Relaxed structures: Fm-3m Pt(110) on Cmcm YGe(001)

4 cells of Pt(110) on 2 of YGe(001), with [1-10] along [1-10]; the film is strained by +4.4% and −0.1% in the plane and −2.0% along its normal. The learned potential PET-MAD placed the film on the substrate, for up to three pairs of terminations. DFT then relaxed up to 6 Å on each side of the interface, with the rest of the substrate held and the rest of the film rigid, and the same atoms of each slab alone.

The interface (Ge12Pt36Y12), relaxed in r2SCAN+rVV10:
60
Lattice="-2.1382 5.3425 0 -6.4145 -5.3425 0 0 0 35.84" pbc="T T F"
Ge -6.41 -0.622 6.623
Ge -2.134 -0.622 6.623
Y -6.413 -3.862 6.678
Y -4.275 1.481 6.678
Y -4.274 -1.413 8.624
Ge -6.413 0.96 8.638
Ge -2.137 0.96 8.638
Y -2.136 3.929 8.624
Y -6.412 -3.823 10.649
Y -4.274 1.52 10.649
Ge -6.414 -0.857 10.659
Ge -2.138 -0.856 10.659
Y -4.267 -1.435 12.631
Ge -6.41 0.941 12.625
Ge -2.15 0.955 12.644
Y -2.15 3.909 12.634
Y -6.454 -3.823 14.573
Ge -6.408 -0.82 14.581
Ge -2.145 -0.79 14.609
Y -4.26 1.524 14.644
Ge -6.455 0.952 16.425
Ge -2.247 0.557 16.804
Y -2.014 3.766 16.831
Y -4.573 -1.525 17.279
Pt -6.54 -3.754 17.466
Pt -4.291 1.628 17.543
Pt -1.978 -1.125 18.59
Pt -6.654 0.089 18.644
Pt -1.58 3.322 19.618
Pt -4.351 -0.408 19.887
Pt -0.593 0.755 19.933
Pt -5.487 2.246 19.882
Pt -2.976 1.551 21.147
Pt -5.728 -2.484 21.154
Pt -1.941 -1.189 21.25
Pt -6.765 0.176 21.252
Pt -1.69 3.519 22.531
Pt -4.37 -0.479 22.581
Pt -0.63 0.854 22.59
Pt -5.443 2.198 22.572
Pt -5.713 -2.49 23.944
Pt -1.971 -1.155 23.944
Pt -6.782 0.181 23.944
Pt -3.04 1.517 23.944
Pt -4.376 -0.487 25.274
Pt -0.634 0.849 25.274
Pt -5.445 2.185 25.274
Pt -1.703 3.52 25.274
Pt -5.71 -2.488 26.617
Pt -1.969 -1.153 26.617
Pt -6.78 0.183 26.617
Pt -3.038 1.519 26.617
Pt -4.37 -0.481 28.109
Pt -0.628 0.855 28.109
Pt -5.439 2.191 28.109
Pt -1.697 3.526 28.109
Pt -5.706 -2.483 29.234
Pt -1.964 -1.148 29.234
Pt -6.775 0.188 29.234
Pt -3.033 1.524 29.234

The strained slab of Fm-3m Pt(110) alone (Pt36), relaxed in r2SCAN+rVV10:
36
Lattice="-2.1382 5.3425 0 -6.4145 -5.3425 0 0 0 24" pbc="T T F"
Pt -5.555 -2.693 6.723
Pt -1.812 -1.358 6.723
Pt -6.623 -0.022 6.723
Pt -2.882 1.316 6.723
Pt -4.261 -0.654 7.844
Pt -0.519 0.682 7.845
Pt -5.331 2.017 7.846
Pt -1.588 3.354 7.847
Pt -5.704 -2.567 9.344
Pt -1.963 -1.231 9.344
Pt -6.774 0.104 9.344
Pt -3.031 1.441 9.344
Pt -4.403 -0.542 10.638
Pt -0.661 0.794 10.638
Pt -5.472 2.129 10.638
Pt -1.731 3.465 10.639
Pt -5.746 -2.552 12.013
Pt -2.004 -1.217 12.013
Pt -6.815 0.119 12.013
Pt -3.073 1.455 12.013
Pt -4.409 -0.549 13.343
Pt -0.667 0.787 13.343
Pt -5.478 2.123 13.343
Pt -1.736 3.458 13.343
Pt -5.744 -2.55 14.686
Pt -2.002 -1.215 14.686
Pt -6.813 0.121 14.686
Pt -3.071 1.457 14.686
Pt -4.403 -0.543 16.178
Pt -0.661 0.793 16.178
Pt -5.472 2.129 16.178
Pt -1.73 3.464 16.178
Pt -5.739 -2.545 17.303
Pt -1.998 -1.21 17.303
Pt -6.808 0.126 17.303
Pt -3.067 1.462 17.303
